Relaxed surfaces of GePt2 (I4/mmm)

Miller indices refer to the conventional cell with roughly a = 4.0 Å, c = 6.1 Å. A slab's termination, or an adsorbate's site, needn't be the most stable one. Unless it was free, the lattice is the bulk crystal's, which may come from another functional.

A (001) slab (6 Ge and 12 Pt atoms), relaxed in r2SCAN:
18
Lattice="5.6159 0 0 0 5.6159 0 0 0 23.6998" pbc="T T F"
Ge 0 0 7.358
Pt 1.444 1.445 8.725
Pt 4.172 1.445 8.725
Pt 1.444 4.171 8.725
Pt 4.172 4.171 8.725
Ge 2.808 0 10.249
Ge 0 2.808 10.244
Pt 1.403 1.404 11.85
Pt 4.213 1.404 11.85
Pt 1.403 4.212 11.85
Pt 4.213 4.212 11.85
Ge 0 0 13.455
Ge 2.808 2.808 13.45
Pt 1.444 1.363 14.975
Pt 4.172 1.363 14.975
Pt 1.444 4.253 14.975
Pt 4.172 4.253 14.975
Ge 0 2.808 16.342

A (001) slab with S added as an adsorbate (12 Ge, 24 Pt and 1 S atoms), relaxed in r2SCAN with the first 22 atoms held:
37
Lattice="5.6159 5.6159 0 -5.6159 5.6159 0 0 0 23.6998" pbc="T T F"
Ge 0 0 6.108
Ge 0 5.616 6.108
Pt -1.444 1.445 7.475
Pt 1.444 1.445 7.475
Pt -4.172 4.171 7.475
Pt -1.444 4.171 7.475
Pt 1.444 4.171 7.475
Pt 4.172 4.171 7.475
Pt -1.444 7.06 7.475
Pt 1.444 7.06 7.475
Ge 0 2.808 8.994
Ge -2.808 5.616 8.999
Ge 2.808 5.616 8.999
Ge 0 8.424 8.994
Pt -1.403 1.404 10.6
Pt 1.403 1.404 10.6
Pt -1.403 4.212 10.6
Pt 1.403 4.212 10.6
Pt -1.403 7.02 10.6
Pt 1.403 7.02 10.6
Pt -1.403 9.828 10.6
Pt 1.403 9.828 10.6
Ge 2.808 2.834 12.185
Ge 0.027 5.616 12.188
Ge 5.589 5.616 12.188
Ge 2.808 8.398 12.185
Pt 1.428 4.236 13.74
Pt 4.188 4.236 13.74
Pt 1.428 6.996 13.74
Pt 4.188 6.996 13.74
Pt -4.204 4.219 13.78
Pt -1.412 4.219 13.78
Pt -4.204 7.013 13.78
Pt -1.412 7.013 13.78
S -2.808 5.616 15.057
Ge 0 2.808 15.245
Ge 0 8.424 15.245
